Relaxed structures from a DFT study of La on Al's site in ScAl7N8 (Cm)

They can include metastable forms and reference structures, such as a clean host or a free molecule. Learned potentials proposed many of the starting structures, and made any amorphous part.

A periodic cell (Al27LaN32Sc4, charge -4), relaxed in r2SCAN:
64
Lattice="-5.0116 6.3218 5.4805 5.0116 6.3218 -5.4805 -5.0257 6.3218 -5.484" pbc="T T T"
Al -0.02 11.062 -8.135
N -0.667 9.503 -7.411
Al -2.515 9.476 -7.305
Al -2.478 12.642 -7.279
N -0.586 12.643 -7.256
Sc 0.053 9.25 -5.455
N -3.083 9.48 -5.472
N 2.156 9.536 -5.505
N -3.083 15.804 -5.472
Al -4.993 9.422 -5.437
N -2.946 12.643 -5.445
Al -4.994 15.863 -5.438
Sc -5.013 12.643 -5.317
Al 2.57 7.939 -4.587
Al -2.424 11.033 -4.558
Al -2.425 14.252 -4.558
Al -2.589 7.886 -4.482
N -5.595 10.886 -4.539
N -0.57 11.121 -4.546
N -5.596 14.4 -4.541
N -5.555 8.005 -4.405
N -5.556 17.28 -4.406
N -0.865 8.059 -4.109
Al -5.023 10.981 -2.778
Al 0.054 11.041 -2.807
Al -5.023 14.304 -2.78
N 1.927 4.76 -2.694
Al -5.03 7.901 -2.654
N 1.927 7.879 -2.695
N -3.069 11.035 -2.741
N -3.07 14.25 -2.741
Al 0.015 4.723 -2.591
N -3.168 4.757 -2.627
N -3.166 7.882 -2.628
Al 0.015 7.916 -2.592
N -5.694 12.643 -2.361
N -0.495 12.642 -2.094
Al -2.341 12.642 -1.951
N -5.678 9.461 -1.931
Al -7.502 12.642 -1.903
Al -2.414 3.183 -1.827
Al -2.5 6.32 -1.789
N -0.595 6.32 -1.771
Al -7.527 9.486 -1.825
Al -2.415 9.457 -1.826
N -0.505 9.561 -1.75
N -0.504 3.079 -1.749
La -4.854 12.635 -0.079
N -2.388 12.645 -0.094
N -2.857 9.428 -0.025
Sc -4.961 9.715 0.026
N -7.976 12.642 -0.041
Sc -0.182 12.643 -0.043
Al -4.989 6.321 0.05
N -3.023 6.321 0.063
Al -2.438 4.719 0.937
N -5.582 7.842 0.935
Al -2.439 7.924 0.937
Al -2.445 11.027 0.892
Al -7.603 11.075 0.998
N -5.881 10.901 1.375
N -3.082 4.707 2.725
Al -4.957 7.92 2.674
N -3.082 7.933 2.725

A periodic cell (Al27LaN32Sc4, charge -3, atomic moments summing to 0.5 μB), relaxed in r2SCAN:
64
Lattice="-5.0116 6.3218 5.4805 5.0116 6.3218 -5.4805 -5.0257 6.3218 -5.484" pbc="T T T"
Al -0.018 11.041 -8.137
N -0.68 9.479 -7.405
Al -2.536 9.476 -7.313
Al -2.487 12.635 -7.297
N -0.589 12.631 -7.272
Al -2.541 15.791 -7.317
Sc 0.046 9.305 -5.453
N -3.095 9.485 -5.48
N 2.146 9.525 -5.494
N -2.958 12.636 -5.464
Al -4.998 15.834 -5.453
N -3.091 15.788 -5.479
Al -5.002 9.44 -5.448
Sc -5.025 12.633 -5.365
Al 2.59 7.94 -4.57
Al -2.444 11.038 -4.561
Al -2.445 14.233 -4.56
Al -2.611 7.893 -4.484
N -5.603 10.9 -4.531
N -0.584 11.124 -4.542
N -5.607 14.374 -4.548
N -5.543 8.006 -4.423
N -5.537 17.261 -4.417
N -0.862 8.034 -4.181
Al -5.031 10.984 -2.767
Al 0.038 11.039 -2.802
Al -5.03 14.287 -2.794
N 1.917 4.754 -2.721
Al -5.035 7.898 -2.662
N 1.91 7.87 -2.721
N -3.077 11.04 -2.737
N -3.08 14.233 -2.733
N -3.161 4.739 -2.636
Al -0.006 4.719 -2.632
N -3.166 7.888 -2.632
Al -0.011 7.907 -2.631
N -5.727 12.643 -2.302
N -0.502 12.638 -2.07
N -5.703 9.451 -1.935
Al -7.548 12.637 -1.909
Al -2.348 12.634 -1.94
N -0.521 3.089 -1.768
Al -2.427 3.168 -1.822
Al -2.515 6.314 -1.796
N -0.617 6.312 -1.815
Al -2.432 9.464 -1.821
N -0.523 9.541 -1.769
La -4.853 12.644 -0.105
N -2.408 12.633 -0.065
Al -4.999 6.315 0.041
N -2.873 9.435 -0.011
Sc -4.973 9.646 0.008
N -7.995 12.637 -0.037
Sc -0.172 12.634 -0.026
N -3.034 6.315 0.054
Al -2.445 4.72 0.941
N -5.598 7.826 0.938
Al -2.451 7.913 0.938
Al -2.412 11.01 0.914
Al -7.613 11.06 0.994
N -5.861 10.922 1.293
N -3.1 4.7 2.724
Al -4.973 7.914 2.677
N -3.1 7.929 2.722

A periodic cell (Al27LaN32Sc4, charge -1, atomic moments summing to 0.6 μB), relaxed in r2SCAN:
64
Lattice="-5.0116 6.3218 5.4805 5.0116 6.3218 -5.4805 -5.0257 6.3218 -5.484" pbc="T T T"
Al 0.019 11.051 -8.157
N -0.675 9.485 -7.432
Al -2.539 9.483 -7.328
Al -2.477 12.643 -7.307
N -0.567 12.643 -7.288
Al -2.538 15.802 -7.328
N 2.539 6.321 -5.479
Sc -0.022 9.433 -5.481
Al -4.971 9.463 -5.469
N -3.064 9.502 -5.484
N 2.075 9.45 -5.462
N -2.979 12.642 -5.485
Al -4.971 15.822 -5.468
N -3.064 15.783 -5.484
Sc -5.047 12.643 -5.429
N -5.626 10.915 -4.565
Al -2.471 11.073 -4.558
Al -2.471 14.212 -4.558
N -5.626 14.37 -4.565
Al -2.578 7.918 -4.488
Al 2.684 7.947 -4.51
N -0.603 11.157 -4.525
N -5.488 8.018 -4.443
N -5.487 17.268 -4.443
N -0.777 8.033 -4.264
Al -5.03 11.002 -2.818
Al 0.03 11.054 -2.784
Al -5.03 14.283 -2.818
N 1.922 4.762 -2.742
Al -4.993 7.912 -2.677
N 1.922 7.88 -2.742
N -3.091 11.064 -2.729
N -3.091 14.222 -2.73
N -3.118 4.725 -2.641
Al -0.002 4.712 -2.643
N -3.118 7.917 -2.641
Al -0.002 7.93 -2.643
N -5.727 12.643 -2.271
N -5.686 9.478 -1.952
N -0.519 12.643 -2.027
N -0.617 6.321 -1.885
Al -7.559 12.642 -1.919
Al -2.366 12.643 -1.909
Al -2.447 3.14 -1.803
N -0.538 3.1 -1.777
Al -2.509 6.321 -1.809
Al -2.446 9.502 -1.803
N -0.538 9.542 -1.777
La -4.874 12.643 -0.121
Al -4.998 6.321 0.031
N -3.039 6.321 0.038
Sc -5.034 9.529 -0.001
N -2.937 9.514 0.019
N -7.945 12.642 -0.023
Sc -0.088 12.643 -0.018
Al -2.469 4.708 0.93
Al -2.469 7.934 0.93
N -5.615 7.806 0.956
Al -7.589 11.044 0.993
Al -2.327 11.017 0.97
N -5.788 10.93 1.217
N -3.107 4.709 2.718
Al -4.981 7.909 2.697
N -3.107 7.932 2.718

A periodic cell (Al27LaN32Sc4, charge +1, atomic moments summing to 0.8 μB), relaxed in r2SCAN:
64
Lattice="-5.0116 6.3218 5.4805 5.0116 6.3218 -5.4805 -5.0257 6.3218 -5.484" pbc="T T T"
Al 0.023 11.038 -8.159
N -0.644 9.442 -7.401
Al -2.524 9.472 -7.322
Al -2.466 12.637 -7.298
N -0.552 12.637 -7.282
Al -2.523 15.803 -7.32
N 2.395 6.315 -5.462
Sc 4.943 6.315 -5.47
N 2.044 9.431 -5.466
Al -4.97 9.453 -5.479
N -3.049 9.496 -5.475
Sc -0.024 9.531 -5.454
N -2.996 12.637 -5.484
Al -4.97 15.819 -5.479
N -3.049 15.777 -5.473
N -5.638 10.915 -4.579
Al -2.486 11.084 -4.55
N -5.638 14.358 -4.579
Al -2.575 7.93 -4.485
Al 2.655 7.933 -4.499
N -0.616 11.177 -4.494
Al -2.486 14.189 -4.55
N -5.511 8.014 -4.443
N -5.51 17.259 -4.443
N -0.718 8.019 -4.314
Al -4.994 10.964 -2.868
Al -4.994 14.31 -2.867
Al 0.026 11.056 -2.756
N -3.105 4.711 -2.659
N 1.941 4.747 -2.723
Al -4.988 7.913 -2.679
N -3.105 7.918 -2.659
N 1.941 7.884 -2.722
N -3.094 11.062 -2.722
N -3.094 14.212 -2.722
Al 0.03 4.696 -2.643
Al 0.03 7.932 -2.643
N -5.71 12.637 -2.321
N -0.531 12.636 -1.978
N -0.619 6.315 -1.941
N -5.655 9.509 -1.92
Al -7.607 12.637 -1.933
Al -2.387 12.637 -1.889
Al -2.449 3.133 -1.802
N -0.538 3.102 -1.787
Al -2.513 6.315 -1.824
Al -2.448 9.497 -1.804
N -0.537 9.527 -1.787
La -5.037 12.635 -0.112
Al -4.989 6.315 0.034
N -3.037 6.315 0.027
Sc -0.035 6.314 0.011
Sc -5.035 9.42 0.026
N -2.967 9.521 0.013
N -7.901 12.638 -0.022
Al -2.481 4.699 0.92
Al -2.48 7.931 0.92
N -5.627 7.774 0.987
Al -7.588 11.024 0.995
Al -2.356 11.018 0.981
N -5.731 10.931 1.167
N -3.102 4.707 2.718
Al -4.985 7.895 2.726
N -3.102 7.923 2.717

A periodic cell (Al27LaN32Sc4, charge +3, atomic moments summing to 0.7 μB), relaxed in r2SCAN:
64
Lattice="-5.0116 6.3218 5.4805 5.0116 6.3218 -5.4805 -5.0257 6.3218 -5.484" pbc="T T T"
Al 0.028 11.058 -8.071
N -0.636 9.526 -7.388
Al -2.472 9.422 -7.293
N -0.544 12.602 -7.254
Al -2.429 12.67 -7.271
N -3.069 9.507 -5.48
Sc 0 9.466 -5.453
N 2.081 9.454 -5.45
N -2.988 12.643 -5.472
Al -4.982 15.743 -5.457
N -3 15.786 -5.458
N -2.993 6.323 -5.393
N 2.37 6.292 -5.43
Al -4.985 9.441 -5.424
Sc -5.061 12.662 -5.388
La -0.074 6.114 -4.818
Al -2.435 11.078 -4.551
Al 2.639 7.943 -4.491
Al -2.6 7.957 -4.466
N -5.615 10.936 -4.517
N -0.559 11.169 -4.511
Al -2.442 14.189 -4.531
N -5.647 14.344 -4.471
N -5.526 8.011 -4.427
N -5.334 17.273 -4.44
N -0.745 8.065 -4.225
Al -4.899 10.689 -2.856
Al -4.951 14.386 -2.763
N -3.06 4.708 -2.658
N 1.986 4.737 -2.735
Al -4.945 7.781 -2.684
N 1.911 7.872 -2.719
N -3.051 10.998 -2.743
Al 0.032 11.074 -2.747
N -3.074 14.223 -2.728
N -3.076 7.887 -2.637
Al 0.033 7.999 -2.569
Al 0.241 4.654 -2.212
N -0.566 6.263 -1.972
N -0.603 12.651 -2.028
N -5.643 9.264 -1.922
Al -2.482 12.614 -1.867
Al -2.446 3.125 -1.791
N -0.534 3.084 -1.79
Al -2.484 6.299 -1.809
Al -7.514 9.465 -1.847
Al -2.447 9.472 -1.775
Al -7.589 12.643 -1.767
N -0.538 9.54 -1.722
N -5.627 13.116 -1.563
N -5.547 11.764 -1.542
Sc -5.113 9.559 -0.054
Sc -0.185 12.705 -0.062
Al -4.949 6.334 0.042
N -2.991 6.319 0.035
N -3.003 9.527 0.052
N -5.568 7.875 0.939
Al -2.477 4.717 0.968
Al -2.51 7.92 0.967
Al -8.248 11.048 0.979
Al -2.278 10.994 0.971
Al -4.968 7.874 2.7
N -3.067 4.739 2.785
N -3.083 7.882 2.776

A periodic cell (Al27LaN32Sc4), relaxed in r2SCAN:
64
Lattice="-5.0116 6.3218 5.4805 5.0116 6.3218 -5.4805 -5.0257 6.3218 -5.484" pbc="T T T"
Al 0.007 10.967 -8.196
N -0.659 9.415 -7.454
Al -2.525 9.462 -7.355
Al -2.514 12.558 -7.254
Al -2.614 15.884 -7.264
N -0.659 12.31 -7.107
N -2.925 6.353 -5.491
N -3.034 9.472 -5.483
Sc -0.033 9.53 -5.531
N 2.015 9.527 -5.52
Sc -5.05 12.628 -5.434
N -3.008 12.634 -5.432
Al 0.014 12.57 -5.387
Al -4.992 15.815 -5.411
N -3.077 15.819 -5.408
Al -2.34 7.896 -4.574
Al 2.45 7.912 -4.636
N -0.464 7.836 -4.525
N -5.604 10.911 -4.474
Al -2.492 11.062 -4.52
Al -2.48 14.21 -4.542
N -5.624 14.321 -4.499
N -5.611 17.322 -4.477
N -0.625 11.114 -4.43
N 1.921 4.721 -2.752
Al 0.045 4.771 -2.754
Al -4.978 14.241 -2.757
N -3.087 4.759 -2.723
La -5.021 7.924 -2.724
N -2.682 7.924 -2.73
Al 0.048 7.896 -2.724
N 2.029 7.89 -2.717
N -3.096 11.026 -2.711
Al -5.002 11.131 -2.707
Al 0.034 11.089 -2.731
N -3.076 14.244 -2.731
N -0.655 12.643 -1.994
N -0.539 3.191 -1.908
N -0.518 6.307 -1.902
Al -2.522 12.643 -1.856
Al -2.446 3.175 -1.846
Al -2.391 6.3 -1.828
Al -2.322 9.512 -1.805
N -0.422 9.516 -1.781
Al -7.452 12.668 -1.847
N -5.548 12.709 -1.845
N -5.797 9.81 -1.732
Al 0.028 3.178 -0.09
Sc 0.015 12.616 -0.096
N -3.019 6.317 0.006
N -2.931 9.484 -0.019
Al -4.986 12.648 -0.008
N -3.069 12.605 -0.02
Sc -5.016 9.553 0.076
N -0.725 1.664 0.611
Al -2.468 4.714 0.947
N -5.609 7.8 0.943
Al -2.475 7.918 0.934
Al -7.49 11.103 0.949
Al -2.459 11.058 0.935
N -5.625 11.222 1.012
N -3.1 4.801 2.74
Al -5.01 7.885 2.715
N -3.107 7.887 2.734

A periodic cell (Al27LaN32Sc4, charge +2), relaxed in r2SCAN:
64
Lattice="-5.0116 6.3218 5.4805 5.0116 6.3218 -5.4805 -5.0257 6.3218 -5.484" pbc="T T T"
Al 0.028 10.876 -8.233
N -0.683 9.392 -7.44
Al -2.555 9.452 -7.353
Al -2.617 15.867 -7.294
Al -2.623 12.514 -7.235
N -0.706 12.152 -7.029
Al 0.031 6.337 -5.474
N -2.962 6.355 -5.494
N -3.037 9.492 -5.486
Sc -0.056 9.517 -5.511
N 2.005 9.52 -5.506
N -3.036 12.638 -5.426
Al -4.993 15.826 -5.429
N -3.055 15.826 -5.439
Al 0.041 12.56 -5.3
N -5.698 8.067 -4.709
Al -2.395 7.91 -4.587
Al 2.446 7.938 -4.601
N -0.51 7.831 -4.506
N -5.623 10.954 -4.487
Al -2.509 11.071 -4.513
Al -2.492 14.218 -4.545
N -5.631 14.35 -4.484
N -5.605 17.348 -4.484
N -0.639 11.115 -4.411
N 1.889 4.706 -2.756
Al 0.008 4.759 -2.76
N -3.098 4.757 -2.724
Al 0.044 7.902 -2.73
N 2.032 7.86 -2.7
N -2.827 7.956 -2.746
N -3.094 11.049 -2.71
Al -4.981 11.132 -2.743
Al 0.033 11.077 -2.705
Al -4.977 14.21 -2.749
N -3.082 14.247 -2.734
La -5.138 7.701 -2.593
N -0.649 12.649 -1.984
N -0.55 3.175 -1.874
N -0.561 6.327 -1.93
N -5.741 9.71 -1.861
Al -2.525 12.652 -1.858
Al -2.456 3.166 -1.836
Al -2.425 6.297 -1.829
Al -2.365 9.533 -1.809
N -0.456 9.497 -1.788
Al -7.468 12.666 -1.845
N -5.555 12.673 -1.827
Al 0.049 3.224 -0.062
N -3.035 6.33 0.001
Sc -0.058 6.343 0.039
N -2.947 9.5 -0.014
N -3.037 12.639 -0.005
Sc -5.013 9.558 0.053
Al -2.481 4.72 0.945
N -5.614 7.811 0.926
Al -2.482 7.938 0.941
Al -7.502 11.111 0.937
Al -2.465 11.067 0.937
N -5.632 11.208 0.991
N -3.099 4.787 2.743
Al -5.01 7.895 2.711
N -3.116 7.881 2.731
Sc -5.015 6.341 5.396

A periodic cell (Al27LaN32Sc4, charge -2), relaxed in r2SCAN:
64
Lattice="-5.0116 6.3218 5.4805 5.0116 6.3218 -5.4805 -5.0257 6.3218 -5.484" pbc="T T T"
Al 0.05 10.984 -8.198
N -0.606 9.414 -7.533
Al -2.459 9.497 -7.402
Al -2.502 12.571 -7.232
Al -2.612 15.864 -7.244
N -0.628 12.311 -7.088
N -2.735 9.632 -5.559
Sc -4.903 6.491 -5.482
Al -4.906 9.288 -5.463
Sc -0.251 9.554 -5.52
N 1.834 9.567 -5.527
Sc -5.042 12.565 -5.412
N -2.996 12.666 -5.41
Al -4.987 15.85 -5.395
N -3.072 15.802 -5.388
Al -2.562 7.926 -4.588
Al 2.142 7.9 -4.614
N -0.502 7.822 -4.496
N -5.572 10.816 -4.46
Al -2.423 11.134 -4.492
Al -2.455 14.22 -4.519
N -5.578 14.307 -4.516
N -5.571 17.397 -4.485
N -0.573 11.197 -4.362
La -5.065 7.929 -2.886
N 1.944 4.746 -2.759
Al -4.927 14.231 -2.768
N -3.052 4.75 -2.707
Al 0.066 4.731 -2.708
Al -0.047 7.888 -2.686
N 1.933 7.886 -2.651
N -3.068 11.037 -2.693
Al -4.978 11.106 -2.703
Al 0.062 11.114 -2.672
N -3.031 14.234 -2.706
N -2.653 7.924 -2.648
N -0.52 6.266 -1.869
Al -7.419 12.639 -1.873
N -5.532 12.699 -1.897
N -0.612 12.66 -1.906
Al -2.441 3.16 -1.768
N -0.506 3.159 -1.829
Al -2.391 6.298 -1.803
Al -2.315 9.514 -1.779
N -0.426 9.538 -1.754
Al -2.494 12.648 -1.782
N -5.783 9.792 -1.721
N -7.758 12.573 -0.056
N -2.97 6.306 0.044
N -2.872 9.496 0.024
Al -5.134 12.612 0.003
N -3.222 12.552 -0.031
Al -4.942 6.266 0.105
Sc -4.955 9.529 0.063
N -1.118 1.637 0.603
Al -2.425 7.914 0.946
Al -2.44 11.116 0.93
Al -2.472 4.646 0.95
N -5.579 7.812 0.972
Al -7.455 11.058 0.964
N -5.604 11.134 1.061
N -3.079 4.775 2.745
Al -4.991 7.886 2.75
N -3.08 7.89 2.741

A periodic cell (Al27LaN32Sc4, charge -2, atomic moments summing to 1.1 μB), relaxed in r2SCAN:
64
Lattice="-5.0116 6.3218 5.4805 5.0116 6.3218 -5.4805 -5.0257 6.3218 -5.484" pbc="T T T"
Al 0.021 10.968 -8.174
N -0.649 9.404 -7.451
Al -2.513 9.46 -7.342
Al -2.667 15.855 -7.293
Al -2.516 12.578 -7.241
N -0.669 12.271 -7.055
N -3.027 9.486 -5.473
Sc -0.103 9.544 -5.502
N 1.937 9.567 -5.524
Sc -4.921 6.44 -5.41
N -2.987 12.639 -5.402
Al 0.014 12.574 -5.355
Sc -5.019 12.655 -5.439
N -3.082 15.789 -5.403
Al -4.999 15.854 -5.391
Al -2.429 7.823 -4.56
N -0.503 7.818 -4.558
Al 2.367 7.943 -4.588
N -5.607 10.97 -4.499
Al -2.495 11.065 -4.485
Al -2.458 14.215 -4.52
N -5.598 14.334 -4.481
N -5.575 17.363 -4.451
N -0.641 11.137 -4.37
Al 0.074 4.73 -2.778
N -3.064 4.748 -2.729
N 1.945 4.722 -2.722
La -4.908 7.863 -2.718
N -2.475 7.89 -2.679
Al -0.119 7.888 -2.718
N 1.92 7.869 -2.695
N -3.097 11.034 -2.678
Al -5.016 11.105 -2.72
Al 0.013 11.117 -2.665
Al -4.957 14.232 -2.743
N -3.057 14.239 -2.706
N -0.532 3.187 -1.89
N -0.495 6.236 -1.892
Al -7.432 12.622 -1.871
N -5.528 12.695 -1.868
N -0.622 12.672 -1.894
Al -2.443 3.171 -1.817
Al -2.356 6.265 -1.804
N -5.895 9.809 -1.828
Al -2.491 12.646 -1.799
Al -2.378 9.487 -1.736
N -0.445 9.541 -1.742
Al 0.015 3.192 -0.059
Sc -4.946 9.462 -0.083
N -7.824 12.573 -0.07
N -3.015 6.332 0.02
Al -5.011 12.619 -0.012
N -3.091 12.614 0.01
N -2.841 9.521 0.087
N -0.868 1.789 0.643
Al -2.479 4.719 0.946
Al -7.428 11.051 0.927
N -5.595 7.805 0.981
Al -2.446 7.93 0.962
N -5.562 11.141 0.979
Al -2.427 11.096 0.975
N -3.135 4.798 2.712
Al -4.999 7.884 2.746
N -3.092 7.877 2.757

A periodic cell (Al27LaN32Sc4, charge -4, atomic moments summing to 1.1 μB), relaxed in r2SCAN:
64
Lattice="-5.0116 6.3218 5.4805 5.0116 6.3218 -5.4805 -5.0257 6.3218 -5.484" pbc="T T T"
Al 0.053 10.991 -8.218
N -0.587 9.407 -7.553
Al -2.439 9.506 -7.415
Al -2.522 12.595 -7.264
Al -2.698 15.835 -7.276
N -0.661 12.287 -7.119
N -2.677 9.662 -5.57
Sc -0.231 9.608 -5.543
N 1.854 9.576 -5.53
Sc -4.913 6.505 -5.444
Al -4.918 9.278 -5.44
Sc -5.031 12.554 -5.431
N -2.991 12.697 -5.431
N -3.133 15.797 -5.399
Al -5.047 15.857 -5.417
Al -2.51 7.922 -4.657
N -0.464 7.825 -4.594
Al 2.158 7.91 -4.587
N -5.549 10.823 -4.478
Al -2.39 11.18 -4.516
N -5.551 14.286 -4.517
Al -2.463 14.251 -4.516
N -5.555 17.407 -4.485
N -0.545 11.272 -4.396
Al 0.07 4.693 -2.762
N 1.943 4.744 -2.765
La -4.933 7.945 -2.758
Al -4.922 14.211 -2.772
N -3.041 4.732 -2.732
N -2.451 7.871 -2.726
Al -0.231 7.88 -2.728
N 1.83 7.871 -2.67
Al -4.977 11.055 -2.706
N -3.048 11.094 -2.726
Al 0.033 11.143 -2.686
N -3.039 14.246 -2.693
N -0.499 6.207 -1.888
Al -7.417 12.607 -1.884
N -5.523 12.672 -1.913
N -0.606 12.676 -1.874
Al -2.428 3.161 -1.769
N -0.499 3.16 -1.807
Al -2.358 6.258 -1.815
Al -2.413 9.499 -1.777
N -0.466 9.568 -1.781
N -5.926 9.799 -1.794
Al -2.48 12.665 -1.785
Sc -4.86 9.413 -0.11
N -7.762 12.556 -0.075
N -2.909 6.297 0.035
Al -4.936 6.4 0.046
Al -5.1 12.574 -0.019
N -3.189 12.557 -0.029
N -2.742 9.513 0.092
N -1.092 1.664 0.685
Al -2.452 4.651 0.949
Al -2.396 7.908 0.948
Al -7.421 11.026 0.916
Al -2.414 11.12 0.945
N -5.569 11.08 1
N -5.621 7.857 1.051
N -3.119 4.784 2.715
N -3.063 7.883 2.746
Al -4.984 7.898 2.771

A periodic cell (Al27LaN32Sc4, charge -3, atomic moments summing to 0.5 μB), relaxed in r2SCAN:
64
Lattice="-5.0116 6.3218 5.4805 5.0116 6.3218 -5.4805 -5.0257 6.3218 -5.484" pbc="T T T"
Al 0.047 10.972 -8.217
N -0.598 9.402 -7.549
Al -2.448 9.502 -7.41
Al -2.614 15.85 -7.273
Al -2.519 12.569 -7.249
N -0.66 12.274 -7.118
N -2.692 9.649 -5.566
Sc -4.91 6.497 -5.469
Sc -0.241 9.6 -5.538
N 1.841 9.579 -5.533
Al -4.925 9.283 -5.447
Sc -5.047 12.565 -5.433
N -3.005 12.68 -5.42
N -3.079 15.801 -5.405
Al -4.989 15.86 -5.418
N -0.473 7.829 -4.554
Al -2.531 7.934 -4.625
Al 2.151 7.907 -4.615
N -5.555 10.83 -4.478
Al -2.397 11.159 -4.51
Al -2.473 14.23 -4.508
N -5.562 14.312 -4.529
N -5.566 17.394 -4.494
N -0.546 11.264 -4.393
N 1.94 4.737 -2.773
La -5.005 7.9 -2.834
Al -4.931 14.217 -2.776
Al 0.065 4.711 -2.748
N -3.049 4.75 -2.728
N -2.563 7.921 -2.687
Al -0.104 7.886 -2.72
N 1.9 7.876 -2.666
N -3.055 11.039 -2.706
Al -4.975 11.088 -2.719
Al 0.067 11.137 -2.695
N -3.046 14.236 -2.696
N -0.505 6.245 -1.895
Al -7.416 12.628 -1.883
N -5.528 12.683 -1.914
N -0.608 12.656 -1.886
Al -2.437 3.163 -1.77
N -0.504 3.167 -1.813
Al -2.369 6.292 -1.815
Al -2.306 9.512 -1.784
N -0.416 9.555 -1.78
N -5.806 9.783 -1.781
Al -2.489 12.651 -1.781
N -7.758 12.571 -0.069
N -2.917 6.299 0.035
Al -4.93 6.384 0.047
Sc -4.931 9.409 -0.006
N -2.824 9.511 0.024
Al -5.115 12.587 -0.013
N -3.206 12.556 -0.034
N -1.112 1.652 0.621
Al -2.455 4.652 0.94
Al -2.412 7.918 0.928
Al -7.429 11.049 0.935
Al -2.436 11.114 0.922
N -5.584 11.106 1.021
N -5.634 7.822 1.065
N -3.079 4.776 2.727
N -3.072 7.891 2.735
Al -4.991 7.893 2.781

A periodic cell (Al27LaN32Sc4, charge -1, atomic moments summing to 0.6 μB), relaxed in r2SCAN:
64
Lattice="-5.0116 6.3218 5.4805 5.0116 6.3218 -5.4805 -5.0257 6.3218 -5.484" pbc="T T T"
Al 0.002 10.97 -8.218
N -0.658 9.411 -7.465
Al -2.523 9.462 -7.357
Al -2.528 12.555 -7.254
Al -2.619 15.872 -7.298
N -0.693 12.248 -7.068
Sc -4.991 6.35 -5.454
N -3.034 9.475 -5.48
Sc -0.056 9.555 -5.534
N 1.986 9.551 -5.523
Sc -5.042 12.65 -5.457
N -3.008 12.636 -5.422
Al -0.006 12.587 -5.368
Al -4.988 15.819 -5.42
N -3.071 15.812 -5.421
N -0.457 7.836 -4.556
Al -2.337 7.881 -4.585
Al 2.437 7.939 -4.613
N -5.611 10.965 -4.504
Al -2.494 11.066 -4.508
Al -2.483 14.213 -4.531
N -5.623 14.325 -4.503
N -5.625 17.296 -4.491
N -0.634 11.129 -4.399
Al 0.046 4.748 -2.781
N 1.918 4.714 -2.753
Al -4.977 14.237 -2.759
N -3.081 4.759 -2.735
La -4.922 7.813 -2.661
N -2.59 7.931 -2.732
Al 0.008 7.894 -2.74
N 1.989 7.876 -2.711
N -3.098 11.032 -2.701
Al -5.012 11.127 -2.733
Al 0.03 11.111 -2.7
N -3.077 14.243 -2.72
N -0.542 3.194 -1.895
N -0.51 6.284 -1.923
Al -7.448 12.657 -1.862
N -5.542 12.705 -1.861
N -0.637 12.652 -1.926
Al -2.45 3.177 -1.838
Al -2.373 6.292 -1.837
Al -2.315 9.519 -1.794
N -0.416 9.52 -1.78
N -5.829 9.806 -1.821
Al -2.504 12.646 -1.832
Al 0.014 3.201 -0.072
N -3.029 6.333 -0.01
Sc -5.022 9.478 -0.018
N -2.922 9.495 -0.011
Al -4.984 12.634 -0.021
N -3.068 12.619 -0.008
N -7.897 12.659 -0.039
N -0.766 1.745 0.659
Al -2.477 4.731 0.936
Al -2.475 7.929 0.929
Al -7.467 11.093 0.928
Al -2.468 11.059 0.932
N -5.628 7.799 0.997
N -5.601 11.182 0.976
N -3.112 4.807 2.721
Al -5.012 7.883 2.747
N -3.105 7.887 2.731

A periodic cell (Al27LaN32Sc4, charge +1, atomic moments summing to 0.8 μB), relaxed in r2SCAN:
64
Lattice="-5.0116 6.3218 5.4805 5.0116 6.3218 -5.4805 -5.0257 6.3218 -5.484" pbc="T T T"
Al 0.036 10.904 -8.236
N -0.664 9.404 -7.457
Al -2.532 9.458 -7.364
Al -2.583 12.541 -7.261
Al -2.607 15.887 -7.293
N -0.683 12.193 -7.057
Al 0.034 6.342 -5.493
N -2.936 6.359 -5.505
N -3.025 9.492 -5.497
Sc -0.04 9.526 -5.53
N 2.015 9.532 -5.524
N -3.008 12.642 -5.445
Al -4.988 15.827 -5.435
N -3.059 15.832 -5.439
Al 0.047 12.57 -5.331
Al -2.368 7.908 -4.584
Al 2.459 7.935 -4.635
Al -2.48 14.223 -4.557
N -0.485 7.84 -4.525
N -5.602 10.948 -4.497
Al -2.493 11.074 -4.525
N -5.621 14.344 -4.505
N -5.6 17.344 -4.492
N -0.625 11.12 -4.429
N 1.915 4.716 -2.767
Al 0.034 4.768 -2.77
Al -4.97 14.23 -2.767
N -3.083 4.767 -2.734
N -2.761 7.937 -2.746
Al 0.056 7.905 -2.741
N 2.044 7.883 -2.721
N -3.082 11.046 -2.72
Al -4.978 11.139 -2.744
Al 0.039 11.091 -2.727
N -3.07 14.255 -2.746
La -5.1 7.812 -2.646
N -0.641 12.656 -1.997
N -0.535 3.189 -1.901
N -0.52 6.322 -1.929
Al -7.451 12.673 -1.858
Al -2.513 12.656 -1.869
Al -2.441 3.178 -1.849
Al -2.387 6.312 -1.844
Al -2.343 9.519 -1.824
N -0.434 9.512 -1.798
N -5.758 9.767 -1.819
N -5.542 12.696 -1.849
Al 0.049 3.208 -0.081
N -3.019 6.33 -0.012
Sc -0.032 6.335 0.032
N -2.931 9.501 -0.028
Sc -5.003 9.565 0.048
N -3.046 12.633 -0.025
N -0.685 1.715 0.698
Al -2.462 4.724 0.933
N -5.605 7.816 0.919
Al -2.47 7.936 0.924
Al -7.487 11.114 0.93
Al -2.456 11.071 0.921
N -5.619 11.22 0.987
N -3.093 4.801 2.728
Al -5.003 7.899 2.702
N -3.104 7.889 2.719
Sc -4.998 6.331 5.381
